Relaxed structures from a DFT study of N on O's site in amorphous Ga-Zn oxide (Ga:Zn = 1:5)

They can include metastable forms and reference structures, such as a clean host or a free molecule. Learned potentials proposed many of the starting structures, and made any amorphous part.

A periodic cell (Ga12NO77Zn60, net moment 1 μB), relaxed in r2SCAN:
150
Lattice="12.2873 0 0 0 12.2873 0 0 0 12.2873" pbc="T T T"
Zn 3.869 2.426 0.003
O 5.277 3.731 0.045
O 6.758 8.635 0.011
Zn 11.629 5.421 0.084
Zn 7.819 0.989 0.392
Zn 3.079 9.543 0.431
O 4.484 10.877 0.354
Zn 10.686 0.685 0.493
Zn 8.594 5.683 0.465
O 1.071 6.111 0.68
O 9.321 2.151 0.795
O 0.129 1.501 0.965
O 11.925 8.962 0.988
O 3.959 5.803 1.147
Zn 10.331 7.809 1.2
Zn 1.527 0.177 1.342
Zn 8.907 10.432 1.327
O 10.287 5.762 1.433
O 7.266 11.735 1.398
O 3.248 1.218 1.5
Zn 5.559 4.684 1.729
O 10.431 11.538 1.742
O 7.144 5.886 1.755
Zn 7.083 7.886 1.813
Zn 2.223 5.147 1.903
Zn 0.721 7.598 1.892
Zn 4.527 12.063 1.905
O 2.438 8.609 1.962
O 8.897 8.681 2.238
Zn 11.879 10.362 2.321
Zn 3.868 7.302 2.39
Zn 11.982 2.651 2.478
Zn 8.898 2.609 2.708
O 5.464 8.221 2.778
O 1.339 3.677 2.9
Zn 2.932 2.472 2.98
O 1.183 11.381 2.955
O 4.545 3.582 3.117
O 5.635 0.8 3.424
O 7.319 3.469 3.418
Zn 10.477 5.568 3.377
O 11.731 7.152 3.41
Zn 2.355 9.892 3.425
Ga 7.234 12.104 3.371
O 8.738 0.81 3.529
O 10.508 3.564 3.544
O 4.104 10.788 3.461
O 2.641 6.235 3.576
Zn 7.391 5.471 3.728
O 11.704 1.23 3.827
Zn 10.352 12.009 3.759
Zn 9.799 8.413 4.037
Ga 5.344 9.493 4.035
Ga 5.841 2.612 4.06
O 10.965 10.07 4.085
O 6.982 10.38 4.054
Zn 1.117 0.514 4.415
Zn 3.994 5.08 4.404
O 8.981 6.483 4.353
Zn 1.075 7.028 4.483
Zn 4.125 0 4.707
O 2.835 1.434 4.655
O 5.752 5.687 4.724
Zn 0.978 4.15 4.83
O 1.674 8.849 4.955
Ga 10.791 2.371 5.088
Zn 0.139 9.94 5.344
O 2.782 4.088 5.578
O 4.771 8.783 5.658
O 7.39 0.048 5.831
O 10.376 0.326 5.849
O 5.286 2.334 5.85
Zn 7.708 10.302 5.863
O 12.262 2.969 5.959
O 0.665 5.883 5.994
O 9.025 8.798 6.049
O 0.991 11.697 6.016
Zn 5.352 6.869 6.144
O 9.262 2.704 6.211
Zn 8.463 6.704 6.232
Ga 3.439 2.546 6.335
Zn 2.848 8.324 6.442
O 4.288 11.638 6.521
Ga 8.779 0.938 6.586
Zn 5.839 0.562 6.825
Ga 11.712 12.039 6.981
Zn 11.449 6.142 7.054
O 3.564 6.641 7.129
O 11.502 10.189 7.124
Zn 2.236 5.223 7.154
O 9.707 5.505 7.218
O 6.884 6.864 7.31
Zn 4.917 9.97 7.287
Zn 2.433 11.579 7.401
O 2.478 1.434 7.509
Ga 9.998 9.16 7.558
O 6.835 10.205 7.584
Zn 0.693 2.398 7.683
Ga 9.179 3.821 7.73
O 2.052 9.434 7.848
Zn 5.775 3.429 7.991
O 3.909 3.652 7.995
O 11.126 7.778 8.17
O 11.959 0.882 8.349
O 7.475 4.071 8.347
O 8.665 0.721 8.387
O 1.056 4.176 8.447
O 5.631 1.417 8.534
Zn 6.753 8.464 8.456
Zn 0.314 9.183 8.513
O 4.782 8.64 8.815
O 9.396 10.247 8.897
Zn 7.781 11.329 8.88
Zn 3.649 1.18 9.023
Zn 4.371 6.662 8.977
O 10.248 3.266 9.152
Zn 7.444 5.874 9.203
Zn 10.3 1.289 9.318
O 3.172 11.464 9.288
Zn 3.149 9.461 9.527
Zn 2.747 3.984 9.552
O 8.1 7.713 9.569
Zn 11.819 4.413 9.658
O 5.685 5.538 10.042
Zn 10.758 7.509 10.136
Ga 6.127 0.896 10.247
O 3.028 5.842 10.211
O 11.694 9.498 10.251
O 12.092 6.18 10.506
Ga 10.266 10.699 10.476
O 6.678 11.466 10.462
O 10.507 0.171 10.902
O 4.372 1.109 10.899
Zn 6.667 3.87 11.012
O 7.307 1.968 11.121
O 8.36 4.742 11.129
Zn 1.616 6.766 11.126
O 2.279 8.656 11.104
N 2.383 3.006 11.16
Ga 8.222 8.438 11.237
Zn 3.312 11.778 11.214
Zn 9.542 3.254 11.359
O 11.457 3.665 11.523
Zn 4.416 5.471 11.576
O 9.619 7.331 11.723
Zn 0.619 9.692 11.721
O 9.031 10.071 11.676
Zn 0.704 2.597 11.82
Zn 6.314 10.502 12.111
O 1.756 11.176 12.219

A periodic cell (Ga12NO77Zn60, net moment 1 μB), relaxed in HSE06:
150
Lattice="12.2873 0 0 0 12.2873 0 0 0 12.2873" pbc="T T T"
O 5.268 3.737 0.046
O 6.761 8.637 0.01
Zn 11.63 5.43 0.074
O 4.476 10.873 0.344
Zn 7.813 0.993 0.396
Zn 3.067 9.545 0.424
Zn 10.693 0.677 0.497
Zn 8.589 5.693 0.478
O 1.071 6.109 0.675
O 9.32 2.135 0.809
O 0.132 1.496 0.973
O 11.922 8.963 0.985
O 3.96 5.809 1.149
Zn 10.322 7.817 1.196
Zn 1.529 0.171 1.347
Zn 8.9 10.434 1.318
O 10.291 5.772 1.425
O 7.257 11.733 1.4
O 3.252 1.212 1.5
Zn 5.55 4.688 1.726
O 10.424 11.533 1.744
O 7.138 5.89 1.765
Zn 7.066 7.889 1.812
Zn 2.22 5.16 1.908
Zn 0.722 7.6 1.877
Zn 4.521 12.051 1.902
O 2.438 8.614 1.961
O 8.889 8.685 2.236
Zn 11.864 10.355 2.326
Zn 3.863 7.305 2.391
Zn 11.996 2.648 2.491
Zn 8.905 2.601 2.73
O 5.457 8.229 2.789
O 1.353 3.67 2.898
Zn 2.945 2.464 2.985
O 1.174 11.375 2.957
O 4.553 3.578 3.122
O 5.639 0.801 3.427
O 7.322 3.463 3.43
Zn 10.474 5.58 3.368
O 11.745 7.15 3.398
Zn 2.352 9.891 3.426
Ga 7.227 12.099 3.361
O 8.729 0.796 3.53
O 10.516 3.565 3.55
O 4.101 10.79 3.465
O 2.64 6.234 3.578
Zn 7.382 5.467 3.735
O 11.702 1.233 3.834
Zn 10.353 12.015 3.757
Zn 9.778 8.421 4.035
Ga 5.337 9.499 4.039
Ga 5.846 2.609 4.06
O 10.957 10.07 4.09
O 6.966 10.391 4.065
Zn 1.113 0.509 4.421
Zn 3.991 5.072 4.402
O 8.977 6.485 4.353
Zn 1.074 7.03 4.483
Zn 4.127 0.007 4.704
O 2.831 1.431 4.654
O 5.743 5.693 4.727
Zn 0.995 4.135 4.832
O 1.667 8.848 4.958
Ga 10.799 2.377 5.091
Zn 0.135 9.946 5.344
O 2.791 4.081 5.59
O 4.765 8.792 5.66
O 7.409 0.051 5.844
O 5.288 2.326 5.845
O 10.384 0.335 5.853
Zn 7.71 10.31 5.867
O 12.275 2.954 5.953
O 0.659 5.876 5.984
O 0.985 11.695 6.019
Zn 5.348 6.877 6.144
O 9.027 8.806 6.056
O 9.277 2.704 6.215
Zn 8.472 6.705 6.237
Ga 3.449 2.546 6.345
Zn 2.846 8.326 6.444
O 4.292 11.641 6.517
Ga 8.793 0.943 6.587
Zn 5.846 0.553 6.817
Ga 11.713 12.044 6.979
Zn 2.224 5.227 7.141
Zn 11.451 6.159 7.051
O 3.558 6.638 7.13
O 11.497 10.199 7.126
O 9.717 5.502 7.207
O 6.884 6.874 7.303
Zn 4.924 9.975 7.286
Zn 2.436 11.581 7.397
O 2.485 1.429 7.503
Ga 10 9.169 7.558
O 6.836 10.211 7.586
Zn 0.703 2.393 7.679
Ga 9.19 3.825 7.731
O 2.046 9.434 7.847
Zn 5.795 3.399 7.975
O 3.926 3.617 8.006
O 11.125 7.788 8.163
O 11.972 0.875 8.349
O 7.484 4.077 8.327
O 8.685 0.715 8.381
O 1.057 4.175 8.445
O 5.654 1.397 8.533
Zn 6.749 8.47 8.454
Zn 0.305 9.199 8.511
O 4.777 8.638 8.811
O 9.394 10.239 8.9
Zn 7.788 11.334 8.878
Zn 3.673 1.164 9.001
Zn 4.367 6.661 8.979
O 10.258 3.267 9.142
Zn 7.418 5.881 9.175
Zn 10.314 1.289 9.312
O 3.171 11.46 9.286
Zn 2.745 3.998 9.542
Zn 3.146 9.459 9.518
O 8.081 7.714 9.576
Zn 11.822 4.41 9.663
O 5.686 5.532 10.041
Zn 10.765 7.521 10.139
O 3.032 5.848 10.217
O 11.687 9.509 10.249
Ga 6.12 0.886 10.252
O 12.09 6.186 10.497
Ga 10.258 10.701 10.474
O 6.683 11.466 10.46
O 10.51 0.167 10.901
O 4.369 1.105 10.885
Zn 6.669 3.873 11.022
O 7.276 1.962 11.134
Zn 1.616 6.766 11.125
O 2.268 8.663 11.098
N 2.382 3.005 11.16
O 8.363 4.723 11.163
Ga 8.22 8.439 11.236
Zn 3.303 11.783 11.209
Zn 9.553 3.259 11.401
O 11.463 3.668 11.525
Zn 4.416 5.468 11.576
O 9.613 7.338 11.72
Zn 0.613 9.697 11.718
O 9.029 10.069 11.67
Zn 0.697 2.586 11.825
Zn 6.302 10.498 12.101
O 1.752 11.18 12.217
Zn 3.88 2.414 12.283

A periodic cell (Ga12NO77Zn60, charge -1), relaxed in r2SCAN:
150
Lattice="12.2873 0 0 0 12.2873 0 0 0 12.2873" pbc="T T T"
O 5.207 3.726 0.001
O 6.783 8.623 0.002
Zn 11.676 5.321 0.083
Zn 7.871 0.952 0.331
Zn 3.057 9.467 0.439
Zn 10.731 0.706 0.477
Zn 8.618 5.679 0.469
O 4.509 10.685 0.48
O 1.074 6.108 0.678
O 9.341 2.154 0.792
O 0.171 1.536 0.897
O 11.931 8.957 0.97
O 3.963 5.829 1.111
Zn 10.352 7.784 1.177
Zn 8.949 10.407 1.305
O 7.336 11.705 1.349
Zn 1.509 0.18 1.352
O 10.322 5.734 1.412
O 3.175 1.246 1.54
Zn 5.531 4.686 1.7
O 7.141 5.871 1.733
O 10.448 11.552 1.725
Zn 7.083 7.883 1.802
Zn 4.51 12.115 1.816
Zn 2.236 5.164 1.908
Zn 0.711 7.588 1.899
O 2.418 8.588 2.001
O 8.918 8.657 2.222
Zn 11.882 10.353 2.309
Zn 11.998 2.651 2.426
Zn 3.888 7.31 2.396
Zn 8.894 2.592 2.697
O 5.483 8.232 2.792
O 1.321 3.706 2.889
Zn 2.915 2.492 3.007
O 1.162 11.37 2.962
O 4.555 3.588 3.094
O 5.651 0.806 3.339
Ga 7.231 12.095 3.262
O 7.325 3.46 3.421
Zn 10.485 5.561 3.369
O 11.735 7.145 3.414
Zn 2.383 9.922 3.424
O 10.504 3.558 3.516
O 4.109 10.834 3.485
O 8.717 0.8 3.562
O 2.658 6.245 3.57
Zn 7.389 5.458 3.714
Zn 10.351 12.011 3.744
O 11.702 1.236 3.8
Ga 5.839 2.591 4.036
Zn 9.797 8.412 4.037
Ga 5.347 9.537 4.019
O 6.999 10.415 4.045
O 10.962 10.073 4.071
O 8.982 6.467 4.342
Zn 1.125 0.525 4.403
Zn 4.008 5.075 4.393
Zn 1.097 7.047 4.487
Zn 4.197 0.054 4.736
O 2.828 1.426 4.651
O 5.746 5.736 4.68
Zn 0.958 4.168 4.815
O 1.677 8.871 4.958
Ga 10.778 2.375 5.059
Zn 0.151 9.981 5.32
O 2.773 4.08 5.515
O 4.785 8.834 5.654
O 10.348 0.328 5.832
O 5.236 2.271 5.792
O 12.234 2.989 5.937
Zn 7.68 10.354 5.865
O 7.275 0.09 5.971
O 0.683 5.889 5.981
O 9.025 8.809 6.024
O 0.989 11.726 6.017
Zn 5.35 6.912 6.108
O 9.253 2.711 6.198
Zn 8.464 6.696 6.226
Ga 3.45 2.58 6.355
Zn 2.859 8.409 6.451
Ga 8.744 0.952 6.566
O 4.317 11.691 6.573
Zn 5.768 0.724 7.036
Ga 11.703 12.062 6.96
Zn 2.295 5.218 7.12
Zn 11.482 6.102 7.076
O 3.555 6.708 7.094
O 11.505 10.204 7.107
O 9.718 5.501 7.218
O 6.875 6.849 7.278
Zn 4.944 10.013 7.292
Zn 2.482 11.686 7.424
O 2.46 1.477 7.5
Ga 10.017 9.15 7.524
O 6.862 10.144 7.588
Zn 0.685 2.424 7.654
Ga 9.147 3.822 7.719
O 3.808 3.813 7.925
O 2.083 9.547 7.863
O 11.161 7.782 8.158
O 11.94 0.908 8.328
O 8.671 0.715 8.373
Zn 5.622 3.699 8.367
O 7.459 4.065 8.358
O 0.985 4.233 8.397
Zn 6.737 8.415 8.445
Zn 0.337 9.223 8.488
O 5.367 1.549 8.774
O 4.766 8.661 8.829
Zn 7.808 11.312 8.832
Zn 4.318 6.693 8.949
O 9.409 10.202 8.889
O 10.206 3.271 9.16
Zn 3.293 1.343 9.312
Zn 10.286 1.288 9.308
Zn 7.476 5.822 9.279
O 3.201 11.566 9.398
Zn 2.611 4.022 9.589
Zn 11.791 4.407 9.643
O 8.058 7.662 9.586
Zn 3.166 9.555 9.551
O 5.621 5.399 9.901
Zn 10.802 7.524 10.134
O 3 5.859 10.209
O 11.723 9.505 10.237
Ga 6.123 0.846 10.319
O 6.742 11.411 10.417
O 12.085 6.16 10.52
Ga 10.281 10.694 10.453
N 2.496 2.472 10.738
O 10.523 0.163 10.888
O 7.455 1.925 11.033
Zn 6.711 3.747 11.126
O 8.344 4.722 11.145
Zn 1.594 6.789 11.132
O 2.267 8.661 11.082
Ga 8.241 8.429 11.228
Zn 9.582 3.232 11.312
Zn 3.429 11.786 11.328
O 11.546 3.582 11.477
Zn 4.393 5.416 11.521
O 4.842 0.795 11.624
Zn 0.824 2.419 11.58
O 9.634 7.31 11.703
Zn 0.632 9.732 11.716
O 9.081 10.04 11.666
Zn 6.295 10.495 12.076
Zn 3.815 2.337 12.194
O 1.798 11.166 12.248

A periodic cell (Ga12NO77Zn60, charge -1), relaxed in HSE06:
150
Lattice="12.2873 0 0 0 12.2873 0 0 0 12.2873" pbc="T T T"
O 5.21 3.728 0.002
O 6.786 8.63 0.003
Zn 11.679 5.335 0.076
Zn 7.861 0.959 0.331
Zn 3.048 9.472 0.436
Zn 10.733 0.701 0.478
Zn 8.615 5.687 0.477
O 4.501 10.687 0.473
O 1.079 6.106 0.673
O 9.337 2.143 0.797
O 0.17 1.531 0.9
O 11.929 8.955 0.972
O 3.968 5.831 1.111
Zn 10.344 7.791 1.176
Zn 8.941 10.412 1.296
Zn 1.507 0.175 1.36
O 10.324 5.744 1.404
O 7.329 11.709 1.351
O 3.174 1.239 1.538
Zn 5.527 4.687 1.695
O 7.138 5.875 1.74
O 10.443 11.548 1.725
Zn 7.068 7.887 1.801
Zn 4.503 12.107 1.817
Zn 2.236 5.171 1.909
Zn 0.716 7.588 1.887
O 2.421 8.591 2.001
O 8.911 8.664 2.221
Zn 11.867 10.345 2.316
Zn 12.01 2.647 2.435
Zn 3.886 7.311 2.394
Zn 8.9 2.586 2.711
O 5.477 8.239 2.803
O 1.333 3.699 2.884
Zn 2.927 2.483 3.009
O 1.152 11.362 2.966
O 4.562 3.584 3.094
O 5.655 0.806 3.34
Ga 7.226 12.093 3.258
O 7.325 3.454 3.427
Zn 10.481 5.573 3.36
O 11.752 7.138 3.403
Zn 2.38 9.919 3.426
O 10.509 3.559 3.52
O 4.107 10.834 3.491
O 8.709 0.79 3.563
O 2.658 6.244 3.567
Zn 7.381 5.455 3.719
Zn 10.353 12.018 3.741
O 11.7 1.239 3.805
Ga 5.841 2.588 4.033
Zn 9.771 8.423 4.039
Ga 5.343 9.541 4.023
O 10.955 10.073 4.077
O 6.987 10.425 4.054
O 8.979 6.469 4.344
Zn 1.121 0.518 4.41
Zn 4.006 5.069 4.386
Zn 1.099 7.047 4.489
O 2.824 1.419 4.647
Zn 4.197 0.059 4.737
O 5.738 5.739 4.681
Zn 0.972 4.156 4.815
O 1.672 8.869 4.962
Ga 10.785 2.38 5.061
Zn 0.149 9.986 5.321
O 2.782 4.071 5.514
O 4.783 8.841 5.655
O 10.353 0.333 5.834
O 5.232 2.267 5.784
O 12.246 2.975 5.93
Zn 7.68 10.363 5.869
O 7.289 0.096 5.984
O 0.685 5.881 5.973
O 9.028 8.816 6.032
O 0.985 11.724 6.024
Zn 5.352 6.917 6.108
O 9.27 2.71 6.207
Zn 8.477 6.69 6.234
Ga 3.457 2.582 6.359
Zn 2.859 8.409 6.454
Ga 8.756 0.956 6.568
O 4.32 11.693 6.573
Zn 5.768 0.727 7.029
Ga 11.703 12.066 6.957
Zn 2.298 5.212 7.108
Zn 11.493 6.114 7.077
O 3.554 6.705 7.092
O 11.501 10.214 7.109
O 9.734 5.493 7.213
O 6.879 6.855 7.275
Zn 4.954 10.016 7.289
Zn 2.489 11.693 7.426
O 2.467 1.481 7.496
Ga 10.021 9.156 7.523
O 6.864 10.147 7.59
Zn 0.692 2.424 7.65
Ga 9.159 3.823 7.724
O 3.81 3.809 7.919
O 2.081 9.543 7.863
O 11.161 7.791 8.151
O 11.947 0.904 8.323
O 7.469 4.071 8.34
O 8.687 0.705 8.368
Zn 5.628 3.689 8.367
O 0.979 4.234 8.398
Zn 6.731 8.418 8.443
Zn 0.33 9.238 8.486
O 5.378 1.55 8.772
O 4.761 8.655 8.827
Zn 7.817 11.309 8.835
Zn 4.312 6.685 8.946
O 9.412 10.191 8.894
O 10.208 3.268 9.165
Zn 3.296 1.344 9.309
Zn 10.296 1.283 9.301
Zn 7.46 5.825 9.259
O 3.193 11.567 9.403
Zn 3.164 9.554 9.544
Zn 2.61 4.021 9.578
O 8.033 7.663 9.599
Zn 11.795 4.403 9.654
O 5.622 5.374 9.893
Zn 10.812 7.538 10.139
O 3.006 5.855 10.213
O 11.719 9.516 10.236
Ga 6.115 0.84 10.316
O 6.737 11.412 10.409
O 12.085 6.168 10.514
Ga 10.277 10.694 10.453
N 2.495 2.474 10.736
O 10.526 0.157 10.886
O 7.433 1.918 11.034
Zn 6.718 3.745 11.127
Zn 1.6 6.785 11.129
O 2.261 8.664 11.079
O 8.35 4.711 11.169
Ga 8.238 8.432 11.229
Zn 9.595 3.24 11.332
Zn 3.409 11.793 11.332
O 11.556 3.588 11.485
Zn 4.395 5.407 11.52
O 4.832 0.79 11.609
Zn 0.826 2.412 11.586
O 9.629 7.321 11.7
Zn 0.627 9.727 11.716
O 9.077 10.041 11.659
Zn 6.283 10.496 12.066
Zn 3.822 2.334 12.186
O 1.789 11.161 12.255

A periodic cell (Ga12O78Zn60), relaxed in r2SCAN:
150
Lattice="12.2873 0 0 0 12.2873 0 0 0 12.2873" pbc="T T T"
O 5.233 3.753 0.024
O 6.772 8.652 0.019
Zn 11.633 5.44 0.084
Zn 7.847 1.002 0.396
Zn 3.091 9.569 0.442
O 4.497 10.901 0.356
Zn 10.723 0.718 0.493
Zn 8.601 5.697 0.471
O 1.071 6.132 0.693
O 9.345 2.17 0.801
O 0.166 1.546 0.97
O 11.935 8.981 0.991
O 3.963 5.83 1.16
Zn 10.339 7.83 1.197
Zn 1.537 0.195 1.342
Zn 8.931 10.457 1.334
O 10.296 5.78 1.438
O 7.288 11.75 1.404
O 3.252 1.246 1.492
Zn 5.552 4.695 1.722
O 10.458 11.567 1.74
O 7.142 5.895 1.754
Zn 7.095 7.901 1.819
Zn 2.229 5.177 1.917
Zn 0.726 7.62 1.904
Zn 4.538 12.087 1.905
O 2.448 8.627 1.97
O 8.91 8.701 2.241
Zn 11.896 10.382 2.324
Zn 3.877 7.322 2.408
Zn 12.001 2.678 2.49
Zn 8.914 2.626 2.713
O 5.479 8.233 2.79
O 1.359 3.701 2.918
Zn 2.947 2.491 2.981
O 1.2 11.401 2.957
O 4.557 3.602 3.126
O 5.646 0.818 3.422
O 7.332 3.481 3.422
Zn 10.484 5.586 3.382
O 11.74 7.17 3.425
Zn 2.367 9.909 3.434
Ga 7.248 12.122 3.378
O 8.755 0.826 3.528
O 4.116 10.805 3.459
O 10.523 3.583 3.551
O 2.655 6.25 3.598
Zn 7.395 5.483 3.726
O 11.724 1.253 3.833
Zn 10.371 12.031 3.76
Zn 9.816 8.429 4.037
Ga 5.353 9.51 4.042
Ga 5.854 2.629 4.068
O 10.98 10.09 4.085
O 6.991 10.396 4.056
Zn 1.133 0.529 4.421
Zn 4.005 5.09 4.424
O 8.984 6.5 4.351
Zn 1.086 7.043 4.495
Zn 4.135 0.018 4.704
O 2.848 1.456 4.657
O 5.765 5.695 4.738
Zn 1.007 4.162 4.848
O 1.687 8.863 4.963
Ga 10.809 2.391 5.095
Zn 0.152 9.955 5.347
O 2.805 4.106 5.626
O 4.778 8.795 5.664
O 7.412 0.062 5.82
O 10.395 0.347 5.85
O 5.298 2.345 5.857
Zn 7.724 10.316 5.861
O 12.276 2.992 5.973
O 0.678 5.9 6.011
O 9.04 8.815 6.05
O 1.006 11.709 6.018
O 9.273 2.721 6.209
Zn 8.466 6.723 6.228
Zn 5.363 6.885 6.151
Ga 3.454 2.547 6.354
Zn 2.86 8.334 6.452
O 4.301 11.65 6.512
Ga 8.795 0.954 6.584
Zn 5.857 0.559 6.82
Ga 11.728 12.053 6.984
Zn 11.45 6.168 7.052
O 3.576 6.645 7.145
O 11.515 10.203 7.126
Zn 2.229 5.245 7.182
O 9.713 5.525 7.211
O 6.895 6.889 7.315
Zn 4.925 9.988 7.292
Zn 2.451 11.602 7.412
O 2.482 1.429 7.51
Ga 10.01 9.177 7.56
O 6.847 10.226 7.581
Zn 0.71 2.403 7.691
Ga 9.188 3.841 7.725
O 2.064 9.441 7.856
Zn 5.801 3.413 8.014
O 3.93 3.57 8.079
O 11.136 7.795 8.174
O 7.486 4.097 8.343
O 8.686 0.735 8.384
O 11.971 0.892 8.356
O 5.682 1.402 8.53
O 1.073 4.174 8.477
Zn 6.768 8.489 8.461
Zn 0.326 9.199 8.518
O 4.796 8.665 8.82
O 9.412 10.26 8.903
Zn 7.801 11.343 8.876
Zn 3.677 1.248 9.029
Zn 4.388 6.694 8.992
O 10.257 3.286 9.144
Zn 7.448 5.895 9.206
Zn 10.314 1.308 9.321
O 3.196 11.482 9.282
Zn 3.16 9.485 9.535
Zn 2.737 4.048 9.593
O 8.111 7.733 9.574
Zn 11.812 4.442 9.654
O 5.696 5.569 10.056
Zn 10.768 7.532 10.14
Ga 6.167 0.896 10.248
O 3.038 5.89 10.225
O 11.708 9.516 10.255
O 12.103 6.202 10.508
Ga 10.28 10.718 10.482
O 6.732 11.474 10.48
O 10.516 0.192 10.907
O 4.419 1.109 10.884
Zn 6.661 3.889 11.027
O 7.323 1.992 11.133
O 8.36 4.752 11.139
Zn 1.62 6.796 11.145
O 2.292 8.682 11.116
O 2.389 2.988 11.153
Ga 8.235 8.456 11.243
Zn 3.325 11.801 11.201
Zn 9.548 3.267 11.361
O 11.469 3.687 11.509
Zn 4.416 5.51 11.585
O 9.628 7.339 11.725
Zn 0.632 9.716 11.725
O 9.062 10.077 11.689
Zn 0.738 2.665 11.838
Zn 6.329 10.52 12.125
O 1.772 11.201 12.218
Zn 3.881 2.395 12.261
